Relaxed crystal structures

Al3SnO6 (R-3), relaxed in r2SCAN:
{"group": "R-3", "cell": {"a": 8.265, "c": 10.728}, "sites": [["Al", "18f", 0.0286, 0.2453, 0.2212], ["Sn", "3a", 0, 0, 0], ["Sn", "3b", 0, 0, 0.5], ["O", "18f", 0.0162, 0.1981, 0.8438], ["O", "18f", 0.0205, 0.2075, 0.3881]]}

In3SnO6 (R-3), no spin, relaxed in r2SCAN:
{"group": "R-3", "cell": {"a": 9.21, "c": 11.027}, "sites": [["In", "18f", 0.0396, 0.2645, 0.2116], ["Sn", "3a", 0, 0, 0], ["Sn", "3b", 0, 0, 0.5], ["O", "18f", 0.0256, 0.1854, 0.8778], ["O", "18f", 0.0274, 0.2103, 0.404]]}
